Relaxed point defects in Cd2CoTeO6 (P21/c)

Each is one defect in a periodic cell, named by the atoms that it adds and removes. Nearby atoms may have rearranged, and its site needn't be the most stable one. Unless it was free, the lattice is the bulk crystal's, which may come from another functional.

One O vacancy (Cd16Co8O47Te8), relaxed in r2SCAN+U:
79
Lattice="10.7961 0 0.026 -5.3816 5.5068 7.7886 -10.7631 0 15.5772" pbc="T T T"
O 5.977 0.269 2.021
O 0.615 0.244 2.058
O 3.854 1.073 3.386
O -1.519 1.085 3.469
Te 5.414 0.016 3.881
Co -2.675 2.756 3.919
O 1.046 1.546 4.415
O 6.39 1.616 4.351
Cd 2.646 0.23 5.84
Cd 0.109 2.992 5.831
Cd -2.754 0.202 5.877
Cd 5.482 3.003 5.879
O -2.066 2.523 5.966
O 3.302 2.475 5.96
O -4.194 1.653 7.338
O -3.685 4.347 7.297
O 1.772 4.33 7.309
O 1.142 1.716 7.409
Te 2.738 2.733 7.806
Te -2.68 2.776 7.79
Co 0.134 5.424 7.765
O 4.315 3.775 8.205
O 3.722 1.142 8.288
O -1.619 1.254 8.307
O -1.194 3.96 8.293
O -3.289 2.971 9.626
O 2.149 3.002 9.642
Cd -5.463 2.48 9.739
Cd -0.045 2.504 9.729
Cd -2.619 5.188 9.823
Cd 2.798 5.248 9.808
O -4.789 0.247 9.874
O 0.608 0.245 9.869
O -6.375 3.939 11.186
O -0.964 3.923 11.22
O -1.575 1.033 11.283
O -6.937 1.055 11.272
Te -5.375 0.004 11.716
Te 0.012 0.006 11.702
Co -2.686 2.724 11.706
Co -8.073 2.754 11.695
Te -5.361 5.503 11.687
O -3.792 4.436 12.088
O 1.614 4.496 12.078
O -4.388 1.591 12.2
O 0.983 1.611 12.161
O -5.952 5.255 13.524
O -0.54 5.282 13.515
Cd -8.179 0.287 13.573
Cd -2.71 0.255 13.61
O -7.52 2.49 13.686
Cd -5.359 2.999 13.681
Cd 0.108 3.023 13.694
O -2.107 2.496 13.758
O -3.669 4.331 15.106
O -9.754 1.688 15.173
O -4.293 1.709 15.221
O -9.023 4.261 15.152
Co 0.011 0.005 15.601
Te -2.681 2.746 15.596
Co -10.737 5.478 15.594
Co -5.349 5.501 15.601
Te -8.051 2.632 15.67
O -1.112 3.806 15.999
O -1.722 1.144 16.074
O -6.472 3.863 16.067
O -3.212 3.012 17.449
Cd -10.85 2.506 17.495
Cd -5.378 2.579 17.549
O -8.712 3.063 17.533
Cd -7.978 5.245 17.489
Cd -2.588 5.251 17.58
O -11.75 3.924 19.034
O -6.347 3.914 19.05
Co -8.073 2.769 19.474
O -3.787 4.465 19.899
O -9.227 4.439 19.976
O -5.929 5.257 21.332
O -11.354 5.286 21.37
